Relaxed crystal structures

Li2ICl (P3m1), relaxed in r2SCAN:
{"group": "P3m1", "cell": {"a": 4.243, "c": 6.792}, "sites": [["Li", "1a", 0, 0, 0], ["Li", "1b", "1/3", "2/3", 0.4226], ["I", "1a", 0, 0, 0.5852], ["Cl", "1b", "1/3", "2/3", 0.0792]]}

Li6CCl2 (Immm), relaxed in r2SCAN:
{"group": "Immm", "cell": {"a": 3.861, "b": 12.237, "c": 5.677}, "sites": [["C", "2a", 0, 0, 0], ["Cl", "4g", 0, 0.3209, 0], ["Li", "4j", 0.5, 0, 0.1859], ["Li", "8l", 0, 0.1354, 0.2211]]}

Li6SiCl2 (Immm), relaxed in r2SCAN:
{"group": "Immm", "cell": {"a": 4.345, "b": 13.57, "c": 5.928}, "sites": [["Si", "2a", 0, 0, 0], ["Cl", "4g", 0, 0.3069, 0], ["Li", "4j", 0.5, 0, 0.2122], ["Li", "8l", 0, 0.1534, 0.2352]]}

Li5PCl2 (R-3m), relaxed in r2SCAN:
{"group": "R-3m", "cell": {"a": 4.103, "c": 29.812}, "sites": [["P", "3a", 0, 0, 0], ["Cl", "6c", 0, 0, 0.213], ["Li", "3b", 0, 0, 0.5], ["Li", "6c", 0, 0, 0.0789], ["Li", "6c", 0, 0, 0.3195]]}

Li2ClF (R-3m), relaxed in r2SCAN:
{"group": "R-3m", "cell": {"a": 3.288, "c": 15.796}, "sites": [["F", "3a", 0, 0, 0], ["Cl", "3b", 0, 0, 0.5], ["Li", "6c", 0, 0, 0.2633]]}

Li2ClF (P4/mmm), relaxed in r2SCAN:
{"group": "P4/mmm", "cell": {"a": 3.343, "c": 4.6}, "sites": [["F", "1a", 0, 0, 0], ["Cl", "1d", 0.5, 0.5, 0.5], ["Li", "1c", 0.5, 0.5, 0], ["Li", "1b", 0, 0, 0.5]]}

Li5Cl2F3 (P4/nmm), relaxed in r2SCAN:
{"group": "P4/nmm", "origin": 2, "cell": {"a": 3.712, "c": 17.871}, "sites": [["F", "2a", 0.75, 0.25, 0], ["Li", "2c", 0.25, 0.25, -0.0162], ["Li", "4f", 0.75, 0.25, 0.1461], ["F", "2c", 0.25, 0.25, 0.1743], ["F", "2c", 0.25, 0.25, 0.8788], ["Li", "2c", 0.25, 0.25, 0.2891], ["Cl", "2c", 0.25, 0.25, 0.7101], ["Cl", "2c", 0.25, 0.25, 0.4296], ["Li", "2c", 0.25, 0.25, 0.5703]]}
